Relaxed structures: I4/mmm TiH2(101) on P63/mmc Ti(10-11)

9 cells of TiH2(101) on 5 of Ti(10-11), with [13-1] along [2-1-1-3]; the film is strained by +3.5% and −0.8% in the plane and −1.6% along its normal. The learned potential PET-MAD placed the film on the substrate, for up to three pairs of terminations. DFT then relaxed up to 6 Å on each side of the interface, with the rest of the substrate held and the rest of the film rigid, and the same atoms of each slab alone.

The interface (72 H and 96 Ti atoms), relaxed in r2SCAN+rVV10:
168
Lattice="1.465 5.2863 0 -13.185 5.2863 0 0 0 35.84" pbc="T T F"
Ti -11.729 5.172 7.044
Ti -8.799 5.172 7.044
Ti -5.869 5.172 7.044
Ti -2.939 5.172 7.044
Ti -0.009 5.172 7.044
Ti -4.406 2.736 7.43
Ti -1.476 2.736 7.43
Ti -11.731 8.022 7.43
Ti -8.801 8.022 7.43
Ti -5.871 8.022 7.43
Ti 0.001 1.008 9.071
Ti -10.254 6.294 9.071
Ti -7.324 6.294 9.071
Ti -4.394 6.294 9.071
Ti -1.464 6.294 9.071
Ti -8.794 3.883 9.503
Ti -5.864 3.883 9.503
Ti -2.934 3.883 9.503
Ti -0.004 3.883 9.503
Ti -10.259 9.17 9.503
Ti -4.396 2.244 11.337
Ti -1.466 2.244 11.337
Ti -11.721 7.53 11.337
Ti -8.791 7.53 11.337
Ti -5.861 7.53 11.337
Ti -10.255 5.09 11.706
Ti -7.325 5.09 11.706
Ti -4.395 5.09 11.706
Ti -1.465 5.09 11.706
Ti -11.72 10.376 11.706
Ti -5.86 3.461 13.561
Ti -2.93 3.461 13.561
Ti 0 3.461 13.561
Ti -10.255 8.748 13.561
Ti -7.325 8.748 13.561
Ti -1.486 1.03 13.918
Ti -11.739 6.301 13.918
Ti -8.819 6.287 13.928
Ti -5.901 6.287 13.935
Ti -2.963 6.303 13.914
Ti -10.266 4.705 15.81
Ti -7.355 4.651 15.82
Ti -4.412 4.671 15.802
Ti -1.452 4.744 15.779
Ti -11.702 10.039 15.807
Ti -2.999 2.261 16.102
Ti -0.056 2.285 16.097
Ti -10.331 7.516 16.117
Ti -7.417 7.453 16.131
Ti -4.471 7.465 16.117
Ti -5.874 5.736 18.033
Ti -3 5.853 18.029
Ti -1.446 0.816 18.069
Ti -8.74 5.843 18.118
Ti -11.675 6.039 18.143
Ti -1.666 3.617 18.248
Ti -7.604 3.263 18.286
Ti -4.648 3.297 18.268
Ti -9.046 8.745 18.271
Ti -11.921 8.879 18.276
H -4.171 1.9 19.708
H -4.927 4.879 19.696
H -1.037 1.156 19.947
H -8.031 5.448 19.891
H -11.138 5.911 19.987
H -5.752 7.875 20
H -1.79 4.135 20.07
H -8.846 8.316 20.073
H -11.93 8.786 20.134
Ti -0.478 2.874 20.645
Ti -6.655 4.332 20.629
Ti -9.742 4.783 20.632
Ti -12.865 5.258 20.641
Ti -1.335 5.943 20.568
Ti -4.402 6.68 20.567
Ti -7.465 7.167 20.613
Ti -10.559 7.615 20.633
Ti -3.554 3.745 20.662
H -2.286 2.396 21.248
H -3.074 5.46 21.233
H -6.095 6.035 21.249
H -5.304 3.101 21.252
H -8.386 3.637 21.284
H -0.004 4.696 21.263
H -9.189 6.51 21.278
H -12.315 7.002 21.28
H -10.034 9.408 21.292
H -0.441 2.962 22.547
H -6.612 4.189 22.543
H -1.251 5.911 22.506
H -4.332 6.557 22.496
H -7.422 7.121 22.524
H -10.528 7.662 22.541
H -3.519 3.586 22.561
H -9.714 4.741 22.552
H -12.816 5.298 22.552
Ti -2.186 2.37 23.167
Ti -5.271 3 23.166
Ti -8.36 3.579 23.181
Ti 0.079 4.72 23.174
Ti -2.996 5.342 23.157
Ti -6.068 5.933 23.159
Ti -9.169 6.493 23.167
Ti -12.281 7.059 23.17
Ti -10 9.418 23.182
H -0.826 1.165 23.759
H -3.916 1.781 23.754
H -1.648 4.114 23.753
H -4.716 4.728 23.761
H -7.797 5.308 23.762
H -10.904 5.87 23.761
H -5.527 7.661 23.757
H -8.62 8.227 23.759
H -11.733 8.799 23.757
H -2.054 2.292 25.062
H -5.147 2.879 25.062
H -8.239 3.467 25.062
H 0.225 4.641 25.062
H -2.868 5.229 25.062
H -5.961 5.816 25.062
H -9.053 6.403 25.062
H -12.146 6.991 25.062
H -9.867 9.34 25.062
Ti -0.697 1.098 25.648
Ti -3.79 1.685 25.648
Ti -1.511 4.035 25.648
Ti -4.604 4.622 25.648
Ti -7.696 5.209 25.648
Ti -10.789 5.797 25.648
Ti -5.417 7.559 25.648
Ti -8.51 8.146 25.648
Ti -11.603 8.734 25.648
H -0.152 2.833 26.276
H -3.245 3.42 26.276
H -6.338 4.007 26.276
H -9.431 4.595 26.276
H -12.524 5.182 26.276
H -0.966 5.769 26.276
H -4.059 6.357 26.276
H -7.152 6.944 26.276
H -10.245 7.532 26.276
H -0.639 1.041 27.551
H -3.731 1.628 27.551
H -1.452 3.978 27.551
H -4.545 4.565 27.551
H -7.638 5.153 27.551
H -10.731 5.74 27.551
H -5.359 7.502 27.551
H -8.452 8.089 27.551
H -11.545 8.677 27.551
Ti -0.09 2.781 28.113
Ti -3.183 3.369 28.113
Ti -6.276 3.956 28.113
Ti -9.368 4.543 28.113
Ti -12.461 5.131 28.113
Ti -0.904 5.718 28.113
Ti -3.997 6.305 28.113
Ti -7.089 6.893 28.113
Ti -10.182 7.48 28.113
H -1.865 2.187 28.889
H -4.957 2.774 28.889
H -8.05 3.361 28.889
H 0.414 4.536 28.889
H -2.678 5.123 28.889
H -5.771 5.711 28.889
H -8.864 6.298 28.889
H -11.957 6.886 28.889
H -9.678 9.235 28.889

The strained slab of I4/mmm TiH2(101) alone (72 H and 36 Ti atoms), relaxed in r2SCAN+rVV10:
108
Lattice="1.465 5.2863 0 -13.185 5.2863 0 0 0 22.4" pbc="T T F"
H -1.137 1.296 6.638
H -4.23 1.884 6.638
H -1.951 4.233 6.638
H -5.044 4.82 6.638
H -8.137 5.408 6.638
H -11.229 5.995 6.638
H -5.858 7.757 6.638
H -8.951 8.344 6.638
H -12.043 8.932 6.638
Ti -0.63 3.053 7.465
Ti -3.723 3.64 7.465
Ti -6.816 4.228 7.465
Ti -9.908 4.815 7.465
Ti -13.001 5.402 7.465
Ti -1.444 5.99 7.465
Ti -4.537 6.577 7.465
Ti -7.63 7.164 7.465
Ti -10.722 7.752 7.465
H -2.357 2.442 8.014
H -5.45 3.03 8.014
H -8.543 3.617 8.014
H -0.078 4.792 8.014
H -3.171 5.379 8.014
H -6.264 5.967 8.014
H -9.356 6.554 8.014
H -12.449 7.141 8.014
H -10.17 9.491 8.014
H -0.524 3.001 9.32
H -3.617 3.589 9.32
H -6.71 4.176 9.32
H -9.802 4.763 9.32
H -12.895 5.351 9.32
H -1.338 5.938 9.32
H -4.431 6.525 9.32
H -7.524 7.113 9.32
H -10.616 7.7 9.32
Ti -2.257 2.394 9.963
Ti -5.35 2.982 9.962
Ti -8.443 3.569 9.962
Ti 0.022 4.744 9.962
Ti -3.071 5.331 9.962
Ti -6.164 5.919 9.962
Ti -9.257 6.506 9.962
Ti -12.35 7.093 9.962
Ti -10.071 9.443 9.962
H -0.893 1.195 10.551
H -3.986 1.783 10.55
H -1.707 4.132 10.55
H -4.799 4.72 10.55
H -7.892 5.307 10.55
H -10.985 5.894 10.55
H -5.613 7.656 10.55
H -8.706 8.244 10.55
H -11.799 8.831 10.55
H -2.114 2.308 11.847
H -5.207 2.895 11.847
H -8.3 3.483 11.847
H 0.165 4.657 11.847
H -2.928 5.245 11.847
H -6.021 5.832 11.847
H -9.114 6.419 11.847
H -12.206 7.007 11.847
H -9.928 9.356 11.847
Ti -0.757 1.114 12.432
Ti -3.85 1.701 12.432
Ti -1.571 4.051 12.432
Ti -4.664 4.638 12.432
Ti -7.757 5.225 12.432
Ti -10.849 5.813 12.432
Ti -5.478 7.575 12.432
Ti -8.571 8.162 12.432
Ti -11.663 8.75 12.432
H -0.213 2.848 13.06
H -3.306 3.436 13.06
H -6.398 4.023 13.06
H -9.491 4.611 13.06
H -12.584 5.198 13.06
H -1.027 5.785 13.06
H -4.119 6.373 13.06
H -7.212 6.96 13.06
H -10.305 7.548 13.06
H -0.699 1.057 14.336
H -3.792 1.644 14.336
H -1.513 3.994 14.336
H -4.605 4.581 14.336
H -7.698 5.169 14.336
H -10.791 5.756 14.336
H -5.419 7.518 14.336
H -8.512 8.105 14.336
H -11.605 8.693 14.336
Ti -0.15 2.797 14.898
Ti -3.243 3.385 14.898
Ti -6.336 3.972 14.898
Ti -9.429 4.559 14.898
Ti -12.521 5.147 14.898
Ti -0.964 5.734 14.898
Ti -4.057 6.321 14.898
Ti -7.15 6.909 14.898
Ti -10.243 7.496 14.898
H -1.925 2.203 15.674
H -5.018 2.79 15.674
H -8.11 3.377 15.674
H 0.354 4.552 15.674
H -2.739 5.139 15.674
H -5.832 5.727 15.674
H -8.924 6.314 15.674
H -12.017 6.902 15.674
H -9.738 9.251 15.674
